Relaxed structures from a DFT study of Zn at the coincidence interface of Ru(0001) with Ti-terminated TiN(111)

They can include metastable forms and reference structures, such as a clean host or a free molecule. Learned potentials proposed many of the starting structures, and made any amorphous part.

A slab (N39Ru96Ti52Zn, net moment 6.7 μB), relaxed in r2SCAN with the first 42 atoms held:
188
Lattice="10.8172 0 0 -5.4086 9.368 0 0 0 33.02" pbc="T T F"
N 9.146 0.509 12.517
N 1.241 1.209 12.483
N 4.123 1.935 12.506
N 7.038 2.648 12.53
N -0.829 3.342 12.506
N 2.091 4.081 12.517
N 4.997 4.837 12.53
N -2.904 5.509 12.53
N 5.836 7.718 12.506
N -2.106 8.404 12.517
N 0.021 6.216 12.559
N 2.923 7.017 12.559
N 0.777 9.129 12.559
Ti 0.005 0.037 13.664
Ti 2.873 0.724 13.664
Ti 5.772 1.468 13.702
Ti 8.705 2.208 13.712
Ti 0.844 2.865 13.664
Ti 3.782 3.613 13.712
Ti 6.649 4.331 13.696
Ti -1.25 5.003 13.702
Ti 1.758 5.74 13.688
Ti 4.608 6.523 13.702
Ti -3.357 7.173 13.712
Ti -0.503 7.863 13.688
Ti 2.466 8.76 13.688
Ru 1.241 1.209 15.93
Ru 3.972 1.2 15.915
Ru 6.758 1.179 15.923
Ru 9.415 1.167 15.922
Ru 2.525 3.518 15.922
Ru 5.323 3.512 15.897
Ru -0.117 3.578 15.915
Ru 8.022 3.593 15.897
Ru 3.865 5.813 15.923
Ru 6.602 5.89 15.897
Ru -1.492 6.002 15.923
Ru 5.276 8.216 15.915
Ru -2.811 8.309 15.922
Ru 1.175 5.907 16.024
Ru 2.613 8.171 16.024
Ru -0.067 8.285 16.024
Zn -0.004 6.259 4.546
Ti 10.808 0.004 6.491
Ti 2.906 0.726 6.495
Ti 5.82 1.444 6.497
Ti 8.733 2.168 6.494
Ti 0.817 2.911 6.493
Ti 3.734 3.614 6.496
Ti 6.652 4.334 6.493
Ti -1.264 5.043 6.528
Ti 1.669 5.772 6.532
Ti 4.566 6.496 6.494
Ti -3.315 7.207 6.492
Ti -0.426 7.947 6.533
Ti 2.474 8.64 6.496
N 4.566 0.258 7.626
N 7.482 0.966 7.614
N -0.421 1.689 7.608
N 2.487 2.409 7.608
N 5.4 3.132 7.613
N 8.306 3.84 7.622
N 0.409 4.573 7.631
N 3.333 5.293 7.626
N 6.235 6.017 7.61
N -1.667 6.73 7.631
N 1.24 7.453 7.634
N 4.15 8.178 7.613
N -3.752 8.89 7.607
Ti 9.143 0.491 8.821
Ti 1.241 1.208 8.813
Ti 4.153 1.926 8.826
Ti 7.064 2.649 8.824
Ti -0.839 3.368 8.833
Ti 2.08 4.092 8.832
Ti 4.986 4.817 8.825
Ti -2.919 5.528 8.832
Ti 2.909 6.978 8.839
Ti 5.816 7.696 8.822
Ti -2.091 8.413 8.831
Ti 0.822 9.135 8.841
Ti -0.003 6.252 8.855
N 10.809 0.006 10.064
N 2.905 0.73 10.067
N 5.812 1.451 10.08
N 8.721 2.164 10.073
N 0.824 2.891 10.066
N 3.74 3.618 10.074
N 6.648 4.33 10.077
N -1.255 5.044 10.084
N 1.663 5.776 10.092
N 4.575 6.498 10.079
N -3.33 7.209 10.072
N -0.422 7.932 10.092
N 2.485 8.656 10.087
Ti 4.563 0.242 11.334
Ti 7.468 0.969 11.331
Ti -0.428 1.68 11.321
Ti 2.483 2.418 11.321
Ti 5.387 3.137 11.322
Ti 8.315 3.834 11.324
Ti 0.416 4.569 11.336
Ti 3.329 5.304 11.332
Ti 6.246 6.022 11.323
Ti -1.666 6.721 11.334
Ti 4.15 8.183 11.332
Ti -3.743 8.894 11.321
Ti 1.241 7.454 11.363
Ru -0.113 2.002 18.044
Ru 2.601 1.983 18.045
Ru 6.647 4.332 18.031
Ru -4.181 9.01 18.045
Ru 5.324 1.983 18.055
Ru 8.02 2.008 18.055
Ru 1.228 4.332 18.074
Ru 3.948 4.305 18.056
Ru -1.475 4.36 18.056
Ru 2.587 6.647 18.111
Ru -2.844 6.682 18.056
Ru -0.136 6.691 18.111
Ru 5.275 6.652 18.056
Ru -1.461 9.025 18.073
Ru 1.264 9.026 18.11
Ru 3.949 9.007 18.073
Ru 1.239 1.209 20.157
Ru 3.947 1.216 20.169
Ru 6.659 1.222 20.175
Ru 9.358 1.213 20.168
Ru 2.592 3.543 20.168
Ru 5.301 3.547 20.166
Ru -0.122 3.551 20.169
Ru 7.999 3.557 20.166
Ru -1.484 5.896 20.176
Ru 1.231 5.887 20.196
Ru 3.949 5.875 20.176
Ru 6.641 5.889 20.166
Ru -2.825 8.238 20.168
Ru -0.115 8.245 20.196
Ru 2.6 8.231 20.196
Ru 5.299 8.227 20.169
Ru -0.113 1.991 22.329
Ru 2.588 1.988 22.329
Ru 5.294 1.99 22.332
Ru 8.002 1.992 22.333
Ru -1.468 4.334 22.333
Ru 1.236 4.329 22.33
Ru 3.94 4.328 22.333
Ru 6.645 4.333 22.321
Ru -2.824 6.677 22.333
Ru -0.118 6.674 22.333
Ru 2.59 6.672 22.333
Ru 5.292 6.674 22.333
Ru -4.174 9.019 22.329
Ru -1.471 9.019 22.33
Ru 1.238 9.019 22.333
Ru 3.945 9.018 22.33
Ru 1.236 1.209 24.47
Ru 3.94 1.21 24.47
Ru 6.645 1.211 24.467
Ru 9.35 1.209 24.469
Ru -0.116 3.55 24.47
Ru 2.588 3.551 24.469
Ru 5.294 3.552 24.467
Ru 7.996 3.552 24.467
Ru -1.47 5.893 24.467
Ru 1.236 5.892 24.472
Ru 3.942 5.893 24.467
Ru 6.645 5.892 24.467
Ru -2.82 8.237 24.469
Ru -0.117 8.236 24.472
Ru 2.59 8.236 24.472
Ru 5.294 8.236 24.47
Ru -0.117 1.99 26.514
Ru 2.59 1.992 26.514
Ru 5.295 1.993 26.515
Ru 7.998 1.992 26.515
Ru -1.47 4.331 26.515
Ru 1.236 4.333 26.513
Ru 3.943 4.332 26.515
Ru 6.646 4.333 26.514
Ru -2.82 6.673 26.515
Ru -0.116 6.676 26.513
Ru 2.588 6.672 26.513
Ru 5.296 6.673 26.515
Ru -4.17 9.015 26.514
Ru -1.466 9.017 26.513
Ru 1.24 9.016 26.512
Ru 3.942 9.016 26.513

A slab (N39Ru96Ti52Zn, net moment 6.7 μB), relaxed in r2SCAN with the first 42 atoms held:
188
Lattice="10.8172 0 0 -5.4086 9.368 0 0 0 33.02" pbc="T T F"
N 9.146 0.509 12.517
N 1.241 1.209 12.483
N 4.123 1.935 12.506
N 7.038 2.648 12.53
N -0.829 3.342 12.506
N 2.091 4.081 12.517
N 4.997 4.837 12.53
N -2.904 5.509 12.53
N 5.836 7.718 12.506
N -2.106 8.404 12.517
N 0.021 6.216 12.559
N 2.923 7.017 12.559
N 0.777 9.129 12.559
Ti 0.005 0.037 13.664
Ti 2.873 0.724 13.664
Ti 5.772 1.468 13.702
Ti 8.705 2.208 13.712
Ti 0.844 2.865 13.664
Ti 3.782 3.613 13.712
Ti 6.649 4.331 13.696
Ti -1.25 5.003 13.702
Ti 1.758 5.74 13.688
Ti 4.608 6.523 13.702
Ti -3.357 7.173 13.712
Ti -0.503 7.863 13.688
Ti 2.466 8.76 13.688
Ru 1.241 1.209 15.93
Ru 3.972 1.2 15.915
Ru 6.758 1.179 15.923
Ru 9.415 1.167 15.922
Ru 2.525 3.518 15.922
Ru 5.323 3.512 15.897
Ru -0.117 3.578 15.915
Ru 8.022 3.593 15.897
Ru 3.865 5.813 15.923
Ru 6.602 5.89 15.897
Ru -1.492 6.002 15.923
Ru 5.276 8.216 15.915
Ru -2.811 8.309 15.922
Ru 1.175 5.907 16.024
Ru 2.613 8.171 16.024
Ru -0.067 8.285 16.024
Zn 5.401 3.129 4.525
Ti 10.81 0.005 6.491
Ti 2.916 0.739 6.493
Ti 5.822 1.443 6.532
Ti 8.716 2.172 6.493
Ti 0.827 2.899 6.495
Ti 3.731 3.613 6.532
Ti 6.652 4.338 6.53
Ti -1.264 5.059 6.496
Ti 1.655 5.765 6.501
Ti 4.572 6.482 6.493
Ti -3.332 7.206 6.494
Ti -0.413 7.939 6.5
Ti 2.48 8.655 6.499
N 4.564 0.242 7.622
N 7.487 0.965 7.623
N -0.428 1.692 7.605
N 2.483 2.406 7.618
N 5.4 3.132 7.639
N 8.32 3.847 7.618
N 0.404 4.573 7.617
N 3.32 5.303 7.621
N 6.234 6.022 7.619
N -1.666 6.735 7.617
N 1.243 7.449 7.621
N 4.152 8.171 7.61
N -3.746 8.896 7.605
Ti 9.141 0.492 8.822
Ti 1.242 1.21 8.814
Ti 4.153 1.926 8.841
Ti 7.064 2.65 8.84
Ti -0.84 3.37 8.823
Ti 2.072 4.095 8.83
Ti 4.986 4.818 8.839
Ti -2.913 5.534 8.831
Ti -0.004 6.252 8.832
Ti 2.907 6.976 8.83
Ti 5.816 7.694 8.823
Ti -2.088 8.413 8.822
Ti 0.824 9.128 8.839
N 10.809 0.006 10.065
N 2.903 0.726 10.068
N 5.812 1.449 10.085
N 8.726 2.165 10.074
N 0.822 2.89 10.067
N 3.738 3.619 10.078
N 6.65 4.332 10.082
N -1.252 5.046 10.079
N 1.66 5.779 10.087
N 4.572 6.502 10.08
N -3.33 7.211 10.073
N -0.423 7.929 10.087
N 2.486 8.655 10.088
Ti 4.563 0.242 11.334
Ti 7.467 0.97 11.331
Ti -0.428 1.68 11.32
Ti 2.484 2.419 11.322
Ti 5.387 3.138 11.33
Ti 8.314 3.835 11.324
Ti 0.416 4.569 11.333
Ti 3.329 5.304 11.332
Ti 6.247 6.021 11.324
Ti -1.666 6.721 11.33
Ti 4.15 8.183 11.331
Ti -3.743 8.895 11.32
Ti 1.241 7.454 11.359
Ru -0.112 2.001 18.044
Ru 2.602 1.982 18.045
Ru 6.648 4.331 18.031
Ru -4.181 9.009 18.045
Ru 5.325 1.982 18.055
Ru 8.021 2.007 18.056
Ru 1.229 4.331 18.074
Ru 3.949 4.304 18.056
Ru -1.474 4.359 18.056
Ru 2.588 6.646 18.111
Ru -2.843 6.681 18.056
Ru -0.135 6.69 18.111
Ru 5.275 6.651 18.056
Ru -1.46 9.024 18.073
Ru 1.265 9.025 18.11
Ru 3.95 9.006 18.073
Ru 1.24 1.207 20.157
Ru 3.949 1.214 20.169
Ru 6.661 1.22 20.175
Ru 9.359 1.212 20.168
Ru -0.12 3.549 20.169
Ru 2.593 3.541 20.168
Ru 5.302 3.545 20.166
Ru 8.001 3.556 20.166
Ru -1.482 5.894 20.176
Ru 1.232 5.885 20.196
Ru 3.95 5.873 20.175
Ru 6.642 5.887 20.166
Ru -2.823 8.236 20.168
Ru -0.113 8.243 20.196
Ru 2.602 8.229 20.196
Ru 5.301 8.226 20.169
Ru -0.111 1.989 22.329
Ru 2.59 1.986 22.329
Ru 5.296 1.988 22.333
Ru 8.004 1.99 22.333
Ru -1.466 4.332 22.333
Ru 1.238 4.326 22.33
Ru 3.942 4.326 22.333
Ru 6.647 4.33 22.321
Ru -2.822 6.675 22.333
Ru -0.116 6.672 22.333
Ru 2.592 6.67 22.333
Ru 5.294 6.672 22.333
Ru -4.172 9.016 22.329
Ru -1.469 9.016 22.33
Ru 1.24 9.017 22.333
Ru 3.947 9.016 22.33
Ru 1.239 1.206 24.47
Ru 3.943 1.208 24.47
Ru 6.648 1.208 24.467
Ru 9.353 1.206 24.469
Ru -0.114 3.547 24.47
Ru 2.59 3.548 24.469
Ru 5.296 3.549 24.468
Ru 7.998 3.549 24.468
Ru -1.467 5.89 24.467
Ru 1.239 5.889 24.472
Ru 3.944 5.89 24.467
Ru 6.648 5.889 24.467
Ru -2.818 8.234 24.469
Ru -0.114 8.233 24.472
Ru 2.592 8.233 24.472
Ru 5.297 8.233 24.47
Ru -0.114 1.987 26.514
Ru 2.593 1.989 26.514
Ru 5.297 1.99 26.515
Ru 8 1.988 26.515
Ru -1.467 4.328 26.515
Ru 1.239 4.33 26.513
Ru 3.945 4.329 26.515
Ru 6.649 4.33 26.514
Ru -2.817 6.67 26.515
Ru -0.113 6.673 26.513
Ru 2.591 6.669 26.512
Ru 5.298 6.669 26.515
Ru -4.167 9.012 26.514
Ru -1.464 9.014 26.513
Ru 1.243 9.013 26.513
Ru 3.945 9.013 26.513
